Relaxed structures: amorphous SiO2/HfO2 with an oxide layer of 50% Li and 50% Nd

Each slab has the added oxide between SiO2 below and HfO2 above. Learned potentials melted, quenched and relaxed it. DFT then relaxed only its middle, for up to 12 steps.

A slab (Hf24Li4Nd4O104Si24), relaxed in r2SCAN:
160
Lattice="10.5 0 0 0 10.5 0 0 0 28" pbc="T T F"
O 10.183 8.895 5.002
O 0.717 1.18 5.226
O 9.416 6.224 5.274
O 10.373 3.712 5.351
O 7.665 4.291 5.623
O 4.187 0.811 5.72
Si 0.645 10.102 5.698
O 5.076 3.48 5.765
Si 9.2 7.764 5.768
O 7.568 8.087 5.822
O 2.51 2.918 5.902
Si 9.216 4.729 5.927
O 2.205 9.547 5.853
Si 0.905 2.618 6.028
O 4.89 8.663 6.176
Si 3.995 2.358 6.294
O 5.842 6.102 6.333
Si 6.223 4.49 6.371
Si 3.746 9.859 6.394
Si 6.169 7.696 6.631
O 10.27 10.38 7.031
O 9.73 7.758 7.303
O 0.59 2.769 7.648
O 9.373 4.705 7.558
O 4.166 2.169 7.915
O 6.368 3.982 7.899
Si 9.988 9.17 8.045
O 3.679 10.112 8.014
O 6.127 0.39 8.196
O 6.428 7.874 8.255
Si 10.389 3.931 8.57
O 4.022 5.069 8.636
Si 4.596 0.791 8.677
O 0.977 9.071 8.665
O 8.571 9.499 8.722
O 1.211 4.729 9.11
Si 5.563 4.699 9.119
O 2.428 6.959 9.324
Si 7.333 10.41 9.262
Si 2.652 5.378 9.486
O 6.531 5.86 9.69
O 9.519 3.357 9.808
Si 6.508 7.605 9.858
Si 1.491 8.128 9.86
O 8.003 1.193 10.01
O 4.145 0.76 10.268
O 6.582 9.401 10.261
O 5.303 3.729 10.434
O 0.156 7.498 10.543
O 5.015 7.585 10.597
O 7.939 7.507 10.823
O 2.396 9.098 10.759
Si 8.766 2.362 10.869
O 3.037 4.964 11.027
Si 3.01 10.485 11.218
O 1.814 1.012 11.521
Li 7.613 4.971 11.495
Si 9.385 7.192 11.499
Si 4.446 4.414 11.656
O 7.709 3.073 11.849
O 9.91 1.8 11.908
Li 5.016 1.659 12.036
Li 7.272 9.22 11.967
Si 4.799 7.251 12.147
O 9.337 5.752 12.2
O 5.34 5.665 12.271
O 3.757 10.247 12.618
Si 0.717 1.268 12.687
O 4.079 3.24 12.705
O 3.366 7.321 12.812
O 9.648 8.166 12.808
O 5.73 8.454 12.919
O 8.216 10.377 13.033
O 5.782 0.735 13.619
Si 5.012 9.83 13.566
O 0.299 10.432 13.567
Si 9.394 9.552 13.698
O 1.3 2.289 13.801
Nd 7.639 2.044 14.035
Hf 2.815 3.669 14.339
Nd 9.926 6.168 14.443
O 4.259 4.993 14.758
O 1.496 5.089 14.777
O 8.729 4.28 14.916
Nd 3.159 7.136 15.015
O 4.541 9.294 15.023
O 9.053 8.783 15.123
Li 0.135 1.537 15.4
O 8.854 0.934 15.499
O 1.31 8.216 15.764
O 2.936 3.107 16.273
O 6.913 3.011 16.595
O 6.665 0.478 16.797
O 10.405 2.964 16.794
Nd 5.112 4.488 16.79
Hf 8.491 9.918 16.754
O 3.192 0.418 16.884
Hf 8.569 4.176 16.887
O 10.278 5.628 16.871
O 7.13 5.708 16.864
O 3.019 5.701 16.987
Hf 5.022 9.826 16.969
O 10.495 0.072 17.106
Hf 1.444 4.313 17.141
Hf 1.705 9.494 17.199
O 6.44 8.471 17.302
O 3.636 8.358 17.364
O 8.861 8.118 17.986
Hf 10.308 1.657 18.44
Hf 6.809 1.796 18.354
Hf 7.039 6.943 18.38
Hf 3.269 1.709 18.457
O 4.971 2.828 18.451
Hf 3.141 6.863 18.547
Hf 10.269 6.857 18.496
O 1.625 2.897 18.615
O 8.567 2.865 18.565
O 1.4 8.09 18.62
O 8.503 0.369 18.785
O 5.093 6.043 18.783
O 4.999 0.271 18.878
O 1.489 5.53 18.938
O 1.625 0.365 18.986
O 8.623 5.645 18.97
O 3.308 1.533 20.575
O 6.807 1.531 20.576
O 10.313 1.536 20.577
O 3.306 6.783 20.574
O 6.811 6.78 20.572
O 10.318 6.785 20.575
O 3.304 4.255 20.772
O 6.806 4.253 20.768
O 10.308 4.256 20.768
O 3.309 9.506 20.775
O 6.808 9.503 20.769
O 10.31 9.506 20.774
Hf 1.559 0.121 21.061
Hf 5.057 0.119 21.06
Hf 8.557 0.118 21.061
Hf 1.557 5.373 21.058
Hf 5.055 5.368 21.054
Hf 8.556 5.368 21.056
Hf 3.304 2.783 22.161
Hf 6.804 2.782 22.16
Hf 10.307 2.785 22.161
Hf 3.308 8.032 22.16
Hf 6.808 8.029 22.158
Hf 10.31 8.034 22.163
O 1.557 1.491 22.534
O 5.056 1.486 22.534
O 8.553 1.486 22.532
O 1.558 6.739 22.534
O 5.059 6.734 22.527
O 8.558 6.736 22.527
O 1.553 3.933 22.587
O 5.056 3.928 22.582
O 8.556 3.929 22.583
O 1.56 9.181 22.591
O 5.059 9.176 22.585
O 8.556 9.178 22.586

A slab (Hf24Li4Nd4O104Si24), relaxed in r2SCAN:
160
Lattice="10.5 0 0 0 10.5 0 0 0 28" pbc="T T F"
O 1.71 0.561 5.068
O 2.025 3.406 5.196
O 9.518 6.581 5.448
O 8.828 3.955 5.507
O 2.77 6.049 5.458
O 10.242 9.147 5.542
O 4.935 7.755 5.571
O 2.35 8.626 5.576
Si 1.447 2 5.789
O 10.325 1.927 5.912
Si 1.227 9.735 5.911
O 7.623 1.511 6.017
Si 3.375 7.465 6.026
O 7.717 8.217 6.123
Si 2.111 4.739 6.172
Si 9.323 7.994 6.23
Si 8.882 2.516 6.284
Si 9.522 5.212 6.291
Si 6.15 8.318 6.542
O 5.924 9.937 6.635
O 0.576 4.932 6.67
Si 6.875 0.625 7.183
O 2.175 1.933 7.246
O 3.033 4.495 7.467
O 1.116 10.161 7.501
O 8.635 5.38 7.658
O 3.365 7.484 7.652
O 9.944 7.774 7.736
O 8.842 2.826 7.882
O 5.944 7.46 7.922
O 8.086 10.448 8.028
O 5.98 1.523 8.175
Si 1.67 0.915 8.399
Si 8.258 4.146 8.633
Li 0.912 8.412 8.606
Si 4.543 7.228 8.741
Li 8.617 7.228 8.823
O 6.67 3.954 8.857
Si 3.311 4.571 9.037
O 2.905 0.104 9.169
Si 5.62 2.743 9.192
O 4.093 3.167 9.187
O 4.437 5.752 9.333
O 1.05 1.756 9.578
Si 8.279 10.249 9.662
O 2.064 4.833 9.945
O 4.428 8.386 9.874
O 9.451 0.706 10.142
O 8.807 4.441 10.101
O 1.857 8.386 10.203
O 8.592 8.714 10.15
Si 3.117 9.39 10.266
O 6.988 0.175 10.555
O 5.708 2.358 10.772
Si 0.175 1.454 10.894
O 10.394 2.971 11.383
Si 8.958 3.631 11.509
Nd 1.493 6.314 11.541
Si 6.718 1.406 11.563
O 3.573 9.968 11.712
Si 8.822 8.359 11.8
O 8.013 2.349 11.868
O 10.179 7.575 12.031
O 7.585 7.304 12.083
O 0.623 0.632 12.194
O 6.102 5.078 12.234
Li 4.447 8.255 12.349
O 8.753 4.798 12.598
Si 7.413 5.806 12.739
O 8.786 9.713 12.681
O 6.055 1.03 12.99
O 1.449 4.602 13.047
O 2.645 7.694 12.992
Li 0.838 8.432 13.352
Nd 4.664 3.846 13.522
Nd 3.109 0.185 13.837
Hf 9.835 0.529 13.885
O 2.584 2.435 13.947
O 10.29 2.526 14.055
Si 1.254 3.396 14.068
O 5.049 8.075 14.224
O 7.514 6.016 14.341
Si 6.501 1.379 14.586
O 3.967 5.482 14.602
O 6.577 3.002 14.669
O 0.891 10.138 14.682
Hf 3.147 7.218 14.845
O 7.99 0.8 14.895
O 0.872 7.385 14.911
Hf 6.711 7.721 15.178
O 5.171 0.799 15.336
O 8.758 8.368 15.284
Nd 8.738 4.06 15.387
O 0.973 4.042 15.563
Si 10.069 7.512 15.791
O 3.187 9.162 15.771
O 9.649 6.102 16.528
O 6.547 9.429 16.498
O 6.338 6.508 16.587
O 2.793 0.927 16.734
O 9.999 0.576 16.758
O 2.689 6.418 16.789
Hf 1.341 10.047 16.884
Hf 4.585 10.097 17.047
O 10.323 8.444 17.181
Hf 8.401 9.793 17.22
O 8.874 3.173 17.341
Hf 1.777 4.621 17.264
O 3.377 3.611 17.575
O 4.831 8.36 18.16
O 2.239 8.946 18.215
Hf 9.847 1.9 18.408
O 8.102 8.209 18.415
Hf 2.813 1.955 18.49
O 1.001 3.161 18.451
Hf 9.641 6.831 18.524
Hf 6.324 6.938 18.488
Hf 3.104 7.267 18.535
O 8.315 0.485 18.797
O 1.111 0.649 18.816
O 4.441 0.654 18.752
O 1.101 5.996 18.841
O 8.072 5.739 18.95
O 4.662 5.914 18.998
O 2.858 1.789 20.593
O 6.358 1.796 20.598
O 9.852 1.793 20.587
O 2.867 7.037 20.588
O 6.373 7.044 20.592
O 9.857 7.039 20.583
O 2.863 4.51 20.789
O 6.362 4.516 20.795
O 9.862 4.51 20.785
O 2.865 9.762 20.78
O 6.363 9.766 20.787
O 9.86 9.765 20.777
Hf 1.111 0.377 21.066
Hf 4.613 0.38 21.079
Hf 8.111 0.384 21.072
Hf 1.112 5.623 21.07
Hf 4.613 5.628 21.077
Hf 8.115 5.632 21.074
Hf 2.859 3.039 22.18
Hf 6.36 3.046 22.185
Hf 9.859 3.04 22.176
Hf 2.865 8.291 22.171
Hf 6.368 8.294 22.177
Hf 9.863 8.293 22.167
O 1.104 1.743 22.541
O 1.113 6.996 22.536
O 4.618 6.997 22.547
O 8.123 7 22.549
O 4.606 1.746 22.554
O 8.111 1.751 22.55
O 1.11 4.187 22.604
O 4.607 4.189 22.609
O 8.112 4.194 22.605
O 1.114 9.437 22.591
O 4.613 9.437 22.601
O 8.116 9.444 22.599

A slab (Hf24Li4Nd4O104Si24), relaxed in r2SCAN:
160
Lattice="10.5 0 0 0 10.5 0 0 0 28" pbc="T T F"
O 8.546 9.016 5.025
O 9.991 1.163 5.222
O 8.214 6.169 5.255
O 1.482 3.083 5.651
O 9.409 3.753 5.668
Si 7.879 7.685 5.789
Si 9.007 10.452 5.777
O 6.736 4.058 5.851
O 2.165 5.665 5.934
O 6.249 7.796 5.944
O 7.59 0.715 5.994
Si 10.462 2.546 6.011
Si 8.198 4.75 6.098
O 3.49 7.952 6.238
O 4.088 3.887 6.271
Si 2.477 4.132 6.419
O 5.176 10.099 6.46
Si 4.969 8.501 6.682
Si 2.273 7.023 6.832
Si 5.566 3.624 6.9
O 0.841 7.789 6.882
Si 6.334 0.602 7.012
O 9.816 9.944 7.102
O 5.664 2.043 7.212
O 8.616 7.689 7.227
O 10.492 2.224 7.594
Si 10.016 8.405 7.603
O 8.33 4.993 7.715
O 2.137 4.033 8.004
O 5.89 4.426 8.299
O 4.992 8.235 8.271
O 6.987 0.029 8.377
O 2.608 6.528 8.357
Si 7.31 4.896 8.979
Si 10.474 1.867 9.141
Si 2.539 5.124 9.154
O 9.924 8.158 9.203
O 1.358 1.106 9.414
O 2.874 9.444 9.366
O 7.373 6.516 9.462
Si 4.227 8.588 9.647
Si 7.831 0.017 9.74
O 9.177 0.975 9.694
O 3.989 4.941 9.817
O 10.333 3.199 10.044
O 4.006 1.139 10.057
O 7.716 3.82 10.078
Si 8.687 7.318 10.096
Si 2.544 0.339 10.172
O 9.718 5.978 10.201
O 1.573 5.047 10.432
O 8.037 9.064 10.389
O 5.239 9.457 10.598
O 6.819 0.93 10.738
Si 0.013 4.717 10.751
O 3.887 7.447 10.754
Si 5.233 0.522 10.922
Si 4.571 4.782 11.278
O 6.082 5.303 11.473
O 2.162 0.113 11.707
O 4.305 3.257 11.665
Nd 8.527 2.619 11.815
O 8.234 7.138 11.85
O 10.124 4.344 12.258
Si 6.907 6.355 12.415
Si 4.163 7.342 12.352
Li 7.906 9.25 12.409
O 4.898 0.818 12.507
O 3.803 5.685 12.488
O 5.743 7.469 12.757
Si 4.856 2.395 12.919
O 6.399 2.932 13.012
O 8.839 0.594 13.069
O 3.256 8.13 13.379
O 7.449 5.568 13.742
Nd 2.223 10.087 13.822
O 3.819 2.7 14.108
O 8.925 3.293 14.349
O 0.297 9.005 14.282
O 8.127 8.717 14.376
Nd 9.389 6.921 14.466
Nd 3.255 4.904 14.657
Hf 9.255 10.231 14.735
O 0.713 1.941 14.799
Hf 6.965 3.679 14.789
O 0.789 4.778 14.813
Si 10.433 3.369 14.886
O 6.057 1.934 15.35
O 5.448 4.851 15.517
Li 4.096 1.891 15.725
O 2.802 0.482 16.351
O 2.715 6.312 16.469
O 8.118 0.103 16.557
O 10.284 3.43 16.588
O 2.462 3.482 16.645
O 7.955 6.748 16.579
O 0.036 6.9 16.598
O 0.134 10.416 16.639
O 7.503 3.622 16.806
Hf 1.093 1.63 16.922
Hf 1.005 5.216 17.022
Li 0.943 8.644 17.044
Hf 6.529 1.253 17.101
Li 6.633 8.653 17.114
Hf 6.385 5.618 17.181
O 5.33 7.317 17.374
O 5.435 10.108 17.418
O 4.771 2.008 17.88
Hf 3.674 0.047 18.127
Hf 3.629 6.854 18.177
Hf 8.91 3.447 18.29
Hf 3.57 3.491 18.341
Hf 9.114 7.045 18.261
Hf 9.236 10.303 18.298
O 10.148 1.735 18.418
O 4.805 5.029 18.357
O 10.097 5.148 18.478
O 2.781 8.723 18.473
O 10.311 8.653 18.552
O 2.329 1.677 18.701
O 2.25 5.212 18.742
O 7.775 8.712 18.696
O 7.615 1.737 18.759
O 7.6 5.259 18.794
O 3.545 3.457 20.384
O 8.795 3.458 20.391
O 3.547 6.956 20.382
O 8.798 6.955 20.389
O 3.546 10.453 20.382
O 8.798 10.455 20.391
O 1.017 3.46 20.579
O 6.27 3.462 20.582
O 1.02 6.959 20.581
O 6.271 6.962 20.584
O 1.019 10.46 20.582
O 6.271 10.463 20.581
Hf 2.133 1.711 20.866
Hf 7.385 1.711 20.873
Hf 2.134 5.21 20.867
Hf 7.385 5.211 20.875
Hf 2.135 8.71 20.867
Hf 7.386 8.711 20.874
Hf 4.798 3.46 21.968
Hf 10.05 3.459 21.973
Hf 4.798 6.96 21.969
Hf 10.05 6.959 21.973
Hf 4.798 10.459 21.967
Hf 10.05 10.46 21.974
O 3.503 1.708 22.337
O 8.755 1.711 22.346
O 3.505 5.211 22.338
O 8.755 5.212 22.349
O 3.505 8.708 22.34
O 8.757 8.707 22.348
O 0.696 1.711 22.395
O 5.944 1.71 22.395
O 0.698 5.209 22.393
O 5.945 5.21 22.396
O 0.697 8.711 22.394
O 5.945 8.712 22.395

A slab (Hf24Li4Nd4O104Si24), relaxed in r2SCAN:
160
Lattice="10.5 0 0 0 10.5 0 0 0 28" pbc="T T F"
O 1.194 2.421 5.045
O 9.444 0.815 5.404
O 1.853 4.984 5.428
O 3.773 2.955 5.47
O 1.628 7.661 5.523
O 3.962 6.274 5.749
O 5.391 8.342 5.679
O 7.312 9.922 5.704
O 5.031 0.62 5.819
Si 2.246 3.444 5.763
O 1.341 10.381 5.824
Si 0.433 1.247 5.867
O 9.752 8.802 5.993
Si 2.404 6.354 6.118
O 6.418 5.698 6.25
Si 0.856 8.887 6.261
Si 5.823 9.786 6.292
Si 8.786 10.09 6.256
Si 4.861 2.137 6.377
O 6.269 3.005 6.389
Si 5.295 6.881 6.392
Si 6.443 4.4 7.242
O 0.125 1.775 7.37
O 2.088 3.343 7.361
O 2.34 6.485 7.747
O 4.353 1.982 7.928
O 1.108 8.76 7.859
O 5.719 9.681 7.921
O 8.699 10.322 7.872
O 5.27 7.155 7.994
O 5.158 4.375 8.238
O 7.704 4.504 8.273
Si 0.986 2.712 8.35
Si 1.553 7.498 8.76
Si 5.941 8.342 8.85
O 0.121 3.906 8.997
Si 4.589 3.031 9.118
Li 4.007 5.877 9.124
O 7.532 8.267 9.104
Si 8.629 9.479 9.248
O 1.542 1.67 9.419
O 0.556 6.489 9.437
Si 7.831 4.713 9.908
O 2.597 8.017 9.874
O 9.998 8.829 9.895
O 5.624 2.225 10.037
O 3.384 3.584 10.036
Si 0.19 5.088 10.104
O 5.126 8.612 10.208
O 6.582 5.633 10.389
O 9.164 5.385 10.492
O 3.171 10.492 10.516
O 8.475 10.479 10.543
O 7.839 3.279 10.646
Si 1.92 0.969 10.818
Si 3.617 8.947 10.783
O 4.031 5.871 10.972
O 1.295 4.645 11.207
Si 6.516 2.653 11.324
Si 9.823 9.788 11.253
O 0.638 0.195 11.425
Si 2.631 3.714 11.553
Si 5.442 5.447 11.579
O 2.268 2.158 11.846
O 5.648 3.852 12.034
O 6.924 1.501 12.313
O 3.512 8.619 12.328
O 9.482 9.083 12.624
Li 6.74 8.11 12.697
O 0.223 6.781 12.843
O 5.736 6.342 12.862
Nd 2.443 6.624 12.894
O 3.142 4.289 12.97
Si 9.7 7.73 13.611
O 6.471 9.646 13.584
Si 6.457 0.73 13.696
O 8.157 7.193 13.796
O 4.899 1.167 13.941
Hf 6.587 6.135 14.729
Li 8.193 2.899 14.824
Nd 4.604 3.226 14.755
O 6.791 4.144 14.778
O 2.398 7.789 14.8
Nd 4.126 9.462 14.755
O 7.361 1.29 14.888
O 10.132 8.341 15.043
Li 0.55 10.081 14.956
O 2.283 0.577 15.112
O 5.62 7.731 15.242
Nd 7.731 8.612 15.919
O 5.315 5.416 16.436
O 7.914 6.184 16.405
O 3.132 3.106 16.56
Hf 1.572 7.952 16.628
O 8.786 10.432 16.598
O 8.394 2.88 16.724
O 0.414 6.131 16.745
O 5.904 10.109 16.651
O 5.78 2.713 16.81
O 0.624 2.909 16.811
Hf 1.85 1.228 16.887
O 0.801 9.89 16.875
Hf 7.238 1.165 17.086
Hf 7.111 4.431 17.086
O 3.317 9.052 17.067
Hf 1.827 4.63 17.329
O 2.858 6.452 17.265
O 8.631 8.2 18.09
O 3.391 1.036 18.18
Hf 4.577 6.158 18.225
Hf 4.697 9.816 18.244
Hf 4.443 2.771 18.327
Hf 9.726 2.835 18.337
Hf 9.594 6.443 18.267
Hf 9.814 9.924 18.292
O 8.589 4.66 18.501
O 0.61 1.143 18.743
O 8.55 1.163 18.689
O 3.332 4.473 18.69
O 0.608 8.004 18.7
O 5.487 7.961 18.69
O 5.863 1.089 18.791
O 0.583 4.539 18.84
O 5.886 4.542 18.768
O 4.662 2.81 20.427
O 9.912 2.812 20.425
O 4.661 6.313 20.426
O 9.911 6.314 20.424
O 4.661 9.811 20.424
O 9.911 9.814 20.424
O 1.94 2.804 20.622
O 7.19 2.806 20.622
O 1.94 6.303 20.621
O 7.19 6.304 20.623
O 1.939 9.805 20.621
O 7.189 9.805 20.621
Hf 0.826 1.055 20.91
Hf 6.076 1.054 20.909
Hf 0.827 4.554 20.909
Hf 6.077 4.556 20.911
Hf 0.827 8.055 20.907
Hf 6.077 8.055 20.91
Hf 3.412 2.804 22.011
Hf 8.663 2.805 22.011
Hf 3.412 6.304 22.011
Hf 8.663 6.305 22.009
Hf 3.413 9.803 22.009
Hf 8.663 9.805 22.01
O 2.268 1.054 22.435
O 4.708 1.056 22.382
O 7.518 1.055 22.434
O 9.958 1.06 22.383
O 2.267 4.553 22.436
O 4.707 4.559 22.382
O 7.517 4.554 22.438
O 9.958 4.56 22.38
O 2.267 8.053 22.434
O 4.708 8.059 22.383
O 7.518 8.055 22.435
O 9.958 8.06 22.38

A slab (Hf24Li4Nd4O104Si24), relaxed in r2SCAN:
160
Lattice="10.5 0 0 0 10.5 0 0 0 28" pbc="T T F"
O 4.05 3.231 5.008
O 6.595 4.036 5.08
O 1.349 4.02 5.26
O 7.47 6.649 5.271
O 6.12 1.372 5.417
O 5.039 7.69 5.426
O 3.249 5.728 5.49
Si 5.555 2.891 5.592
O 6.96 9.418 5.627
Si 2.902 4.169 5.74
O 9.084 4.483 5.679
Si 7.578 5.099 5.845
Si 6.583 7.89 5.907
O 8.576 0.774 6.099
Si 0.034 3.964 6.245
Si 3.808 7.034 6.255
Si 7.029 0.372 6.353
O 2.605 8.134 6.364
O 0.008 2.388 6.632
O 0.534 10.145 6.596
Si 9.966 0.881 6.909
O 5.448 2.96 7.199
O 2.979 3.756 7.332
Si 1.488 8.949 7.25
O 0.316 5.029 7.436
O 6.995 5.216 7.38
O 6.71 7.757 7.531
O 4.504 6.445 7.629
O 0.514 7.755 7.806
O 6.599 0.377 7.978
Si 6.077 6.374 8.098
Si 4.164 3.02 8.156
O 2.411 9.719 8.336
O 9.461 0.794 8.439
Si 0.559 6.25 8.447
O 3.743 1.508 8.564
Si 2.591 0.588 9.216
Li 3.629 5.518 9.212
O 1.254 1.474 9.367
O 9.727 6.343 9.398
Si 6.626 0.058 9.534
O 4.363 3.888 9.467
O 1.767 5.922 9.526
Si 10.156 1.552 9.689
O 6.178 6.211 9.683
O 5.334 9.624 9.839
O 9.463 2.96 9.921
Li 7.514 3.237 9.884
O 7.918 9.758 10.016
O 6.472 1.466 10.361
O 3.054 0.111 10.698
Si 9.639 7.049 10.859
O 10.025 8.611 10.892
O 9.876 0.707 11.08
Si 4.395 9.817 11.126
Li 3.633 3.416 11.221
Si 1.602 5.473 11.195
Si 6.865 5.893 11.161
Si 8.988 9.819 11.242
O 7.403 4.409 11.403
O 8.121 6.906 11.389
O 1.408 3.934 11.483
O 3.064 5.982 11.747
O 0.319 6.332 11.744
O 4.021 8.393 11.732
Si 6.03 1.639 11.988
O 5.066 2.853 12.213
O 5.636 6.255 12.202
O 5.154 0.195 12.286
Nd 9.588 3.192 12.296
Si 4.177 6.948 12.454
O 8.278 9.71 12.642
O 7.418 1.629 12.8
Li 6.119 4.119 13.086
O 9.58 4.716 13.866
O 3.92 7.342 13.998
O 1.552 0.738 14.21
Hf 8.229 0.325 14.34
O 9.37 2.067 14.54
Nd 3.839 10.275 14.545
O 9.837 9.546 14.609
O 3.788 1.981 14.817
O 6.64 3.255 14.788
O 1.943 5.805 14.908
Si 0.771 10.104 15.034
O 4.573 5.178 15.137
Si 3.419 6.307 15.249
Nd 10.33 6.544 15.224
O 1.822 8.846 15.168
O 6.621 10.001 15.252
Hf 8.47 3.812 15.355
O 7.856 5.764 15.481
Hf 4.878 3.254 15.714
Nd 1.375 2.599 15.945
O 10.229 4.308 16.532
O 0.803 0.123 16.618
O 3.517 7.259 16.64
O 8.675 0.326 16.759
O 3.075 3.806 16.836
O 3.526 10.376 16.779
O 8.687 7.659 16.958
Hf 7.306 9.383 17.122
O 7.821 3.906 17.327
Hf 7.339 5.963 17.344
O 0.827 7.241 17.309
Hf 2.016 8.927 17.306
O 5.182 2.381 17.544
O 6.18 7.674 17.636
O 0.385 2.271 18.053
O 5.504 5.289 18.089
O 6.152 10.333 18.323
Hf 9.863 0.523 18.375
Hf 4.419 0.586 18.424
Hf 9.485 3.708 18.446
Hf 4.035 3.861 18.55
Hf 4.453 7.114 18.483
Hf 9.871 7.689 18.595
O 0.622 9.342 18.758
O 8.779 5.772 18.902
O 3.411 8.966 18.898
O 8.548 9.241 18.976
O 8.577 2.044 19.073
O 3.181 2.097 19.113
O 3.148 5.659 19.069
O 4.47 0.393 20.67
O 9.719 0.394 20.663
O 4.467 3.889 20.67
O 9.717 3.89 20.665
O 4.465 7.387 20.664
O 9.714 7.389 20.658
O 1.94 0.392 20.864
O 7.187 0.388 20.86
O 1.937 3.89 20.864
O 7.186 3.887 20.863
O 1.934 7.39 20.853
O 7.185 7.389 20.853
Hf 8.303 2.139 21.147
Hf 3.051 5.641 21.148
Hf 8.301 5.639 21.142
Hf 3.051 9.139 21.145
Hf 8.301 9.138 21.14
Hf 3.054 2.142 21.154
Hf 0.462 7.389 22.245
Hf 5.714 7.387 22.248
Hf 0.464 0.389 22.251
Hf 5.715 0.386 22.255
Hf 0.462 3.89 22.253
Hf 5.715 3.888 22.256
O 4.417 2.142 22.634
O 9.665 2.142 22.625
O 4.415 5.642 22.625
O 9.664 5.645 22.621
O 4.417 9.138 22.62
O 9.666 9.14 22.615
O 1.608 2.14 22.678
O 6.86 2.136 22.674
O 1.607 5.642 22.672
O 6.859 5.64 22.67
O 1.609 9.136 22.67
O 6.86 9.135 22.67

A slab (Hf24Li4Nd4O104Si24), relaxed in r2SCAN:
160
Lattice="10.5 0 0 0 10.5 0 0 0 28" pbc="T T F"
O 5.556 5.339 5.155
O 2.915 6.08 5.182
O 3.831 10.454 5.194
O 4.749 7.971 5.275
O 6.627 9.704 5.298
O 1.243 9.675 5.429
O 7.293 3.114 5.707
Si 4.431 6.442 5.66
O 9.223 9.119 5.697
Si 5.069 9.499 5.734
O 1.045 4.351 5.816
O 0.517 7.113 5.814
Si 2.395 0.167 5.992
O 1.891 1.73 6.047
O 9.864 2.401 6.118
Si 1.555 5.878 6.071
Si 6.113 4.17 6.153
Si 0.204 8.68 6.205
Si 7.862 9.688 6.375
Si 0.844 2.901 6.552
O 4.822 3.277 6.626
Si 8.362 2.306 6.684
O 8.015 0.734 6.863
O 4.457 6.346 7.274
O 5.171 9.845 7.333
O 6.718 4.893 7.492
O 2.683 10.059 7.479
O 7.599 8.615 7.59
O 1.917 5.953 7.652
O 0.293 8.938 7.812
Si 4.509 2.993 8.205
O 8.348 3.036 8.155
O 0.941 3.118 8.165
Si 3.371 5.82 8.337
Si 4.021 10.445 8.315
O 3.85 1.557 8.404
Si 7.117 3.914 8.736
O 3.652 4.265 8.755
O 5.876 2.942 9.077
Si 7.622 8.401 9.176
O 9.462 0.279 9.344
Si 10.284 9.355 9.261
O 6.893 7.003 9.471
O 9.146 8.295 9.717
Si 0.866 2.995 9.819
O 3.551 6.601 9.773
O 4.174 9.939 9.816
O 6.761 9.512 9.99
O 7.592 4.587 10.113
O 1.671 1.588 10.241
O 1.101 9.447 10.179
O 9.825 2.659 10.355
O 1.337 4.266 10.599
Si 9.305 1.184 10.702
Si 7.201 6.042 10.725
Si 5.374 9.538 10.816
Si 1.358 0.267 11.128
Si 4.366 6.689 11.168
O 5.653 5.697 11.284
O 7.852 1.231 11.395
O 4.935 8.146 11.45
O 10.321 0.475 11.78
O 8.27 6.51 11.767
Li 1.901 5.243 11.869
O 5.558 0.039 12.073
Li 6.327 4.123 12.133
O 2.303 10.379 12.319
O 3.386 6.333 12.434
Si 6.688 1.134 12.511
O 5.92 2.502 12.713
Li 3.662 0.402 13.38
Nd 9.455 5.639 13.461
O 7.147 4.876 13.665
O 0.319 7.311 13.861
O 7.29 0.725 14.013
O 1.945 4.932 13.971
Si 3.274 5.854 14.009
O 6.428 8.035 14.001
Nd 0.948 9.483 14.1
O 0.501 1.388 14.363
O 4.609 5.107 14.509
O 3.712 1.854 14.813
Hf 6.47 6.22 14.856
O 3.033 9.836 14.917
Nd 5.874 2.986 14.975
O 9.254 3.608 14.957
O 3.051 7.078 15.109
Hf 9.217 1.51 15.15
Nd 1.8 2.991 15.197
Hf 7.368 9.246 15.169
O 9.241 9.968 15.179
Li 1.15 6.715 15.393
O 8.371 7.016 15.357
Hf 3.928 0.334 16.283
O 5.772 9.851 16.252
O 6.846 4.73 16.389
O 5.328 7.079 16.494
O 7.702 2.055 16.575
Si 3.725 7.282 16.623
O 0.662 8.469 16.6
O 0.087 5.492 16.672
O 10.292 2.159 16.823
O 5.038 1.995 16.9
Hf 8.961 3.954 17.049
Hf 9.4 7.362 17.089
O 7.817 8.689 17.332
O 3.563 8.721 17.447
O 2.144 3.491 17.532
O 2.887 6.256 17.544
O 2.352 0.527 17.588
O 8.4 5.943 18.025
Hf 5.981 8.838 18.104
Hf 1.06 1.934 18.341
Hf 6.413 2.056 18.274
Hf 1.338 5.256 18.283
Hf 1.491 9.107 18.257
Hf 6.487 5.292 18.365
O 7.771 3.575 18.616
O 0.202 0.053 18.829
O 5.552 0.156 18.819
O 5.292 3.713 18.845
O 10.479 3.736 18.839
O 0.333 7.228 18.78
O 5.527 7.061 18.918
O 1.345 1.891 20.47
O 6.595 1.891 20.468
O 1.347 5.391 20.472
O 6.596 5.393 20.469
O 1.349 8.886 20.474
O 6.597 8.889 20.47
O 4.069 1.899 20.663
O 9.318 1.89 20.662
O 4.067 5.402 20.665
O 9.319 5.394 20.666
O 4.069 8.897 20.665
O 9.32 8.891 20.665
Hf 5.184 0.147 20.951
Hf 10.434 0.142 20.952
Hf 5.184 3.65 20.951
Hf 10.434 3.642 20.952
Hf 5.186 7.148 20.954
Hf 10.438 7.143 20.957
Hf 2.598 1.897 22.053
Hf 7.846 1.89 22.052
Hf 2.598 5.398 22.057
Hf 7.849 5.392 22.055
Hf 2.601 8.895 22.058
Hf 7.85 8.891 22.055
O 1.303 0.147 22.427
O 6.551 0.145 22.426
O 1.302 3.648 22.427
O 6.552 3.646 22.426
O 1.307 7.142 22.433
O 6.557 7.143 22.428
O 3.744 0.149 22.476
O 8.994 0.141 22.476
O 3.745 3.649 22.478
O 8.994 3.64 22.475
O 3.75 7.15 22.484
O 8.998 7.143 22.482
